Relaxed crystal structures

CrSbO4 (I41md), relaxed in r2SCAN+rVV10:
{"group": "I4_1md", "cell": {"a": 6.488, "c": 6.114}, "sites": [["Cr", "4a", 0, 0, 0], ["Sb", "4a", 0, 0, 0.5125], ["O", "8b", 0, 0.3041, 0.0056], ["O", "8b", 0, 0.3082, 0.5077]]}

Cr2UO6 (Fddd), relaxed in r2SCAN+rVV10:
{"group": "Fddd", "origin": 1, "cell": {"a": 6.795, "b": 6.894, "c": 16.974}, "sites": [["U", "8a", 0, 0, 0], ["Cr", "16g", 0, 0, 0.4149], ["O", "16e", 0.3052, 0, 0], ["O", "32h", -0.0396, 0.2198, 0.0861]]}

Cr2ThO6 (Fddd), relaxed in r2SCAN+rVV10:
{"group": "Fddd", "origin": 1, "cell": {"a": 6.913, "b": 7.306, "c": 16.984}, "sites": [["Th", "8a", 0, 0, 0], ["Cr", "16g", 0, 0, 0.412], ["O", "16e", 0.3255, 0, 0], ["O", "32h", -0.0422, 0.2366, 0.0952]]}

CrAsO4 (I41md), relaxed in r2SCAN+rVV10:
{"group": "I4_1md", "cell": {"a": 6.251, "c": 5.834}, "sites": [["Cr", "4a", 0, 0, 0], ["As", "4a", 0, 0, 0.5169], ["O", "8b", 0, 0.3088, 0.9923], ["O", "8b", 0, 0.3091, 0.5225]]}

Cr2PoO6 (C2/c), relaxed in r2SCAN+rVV10:
{"group": "C2/c", "cell": {"a": 6.795, "b": 6.957, "c": 8.898, "beta": 105.95}, "sites": [["Cr", "8f", 0.0876, 0.1381, 0.4229], ["Po", "4e", 0, 0.6346, 0.25], ["O", "8f", 0.0439, 0.1438, 0.9183], ["O", "8f", 0.1537, 0.4018, 0.4645], ["O", "8f", 0.1713, 0.1661, 0.2353]]}

Ge2PoO6 (C2/c), no spin, relaxed in r2SCAN+rVV10:
{"group": "C2/c", "cell": {"a": 6.881, "b": 6.839, "c": 8.949, "beta": 107.04}, "sites": [["Ge", "8f", 0.0844, 0.1401, 0.4169], ["Po", "4e", 0, 0.6307, 0.25], ["O", "8f", 0.0414, 0.1348, 0.9193], ["O", "8f", 0.1473, 0.4022, 0.461], ["O", "8f", 0.1692, 0.1646, 0.2345]]}

CrGeO4 (I41md), relaxed in r2SCAN+rVV10:
{"group": "I4_1md", "cell": {"a": 6.193, "c": 5.821}, "sites": [["Cr", "4a", 0, 0, 0], ["Ge", "4a", 0, 0, 0.4999], ["O", "8b", 0, 0.3025, -0.0018], ["O", "8b", 0, 0.3039, 0.5054]]}

CaCr2O6 (C2/c), relaxed in r2SCAN+rVV10:
{"group": "C2/c", "cell": {"a": 6.933, "b": 6.716, "c": 8.999, "beta": 107.88}, "sites": [["Ca", "4e", 0, 0.0954, 0.25], ["Cr", "8f", 0.0559, 0.3375, 0.928], ["O", "8f", 0.0281, 0.3777, 0.4119], ["O", "8f", 0.1537, 0.2831, 0.7163], ["O", "8f", 0.1641, 0.0962, 0.9981]]}

CaAs2O6 (Fddd), no spin, relaxed in r2SCAN+rVV10:
{"group": "Fddd", "origin": 2, "cell": {"a": 6.852, "b": 7.086, "c": 16.724}, "sites": [["Ca", "8a", 0.125, 0.125, 0.125], ["As", "16g", 0.125, 0.125, 0.5405], ["O", "16e", 0.4553, 0.125, 0.125], ["O", "32h", 0.0865, 0.3694, 0.0284]]}
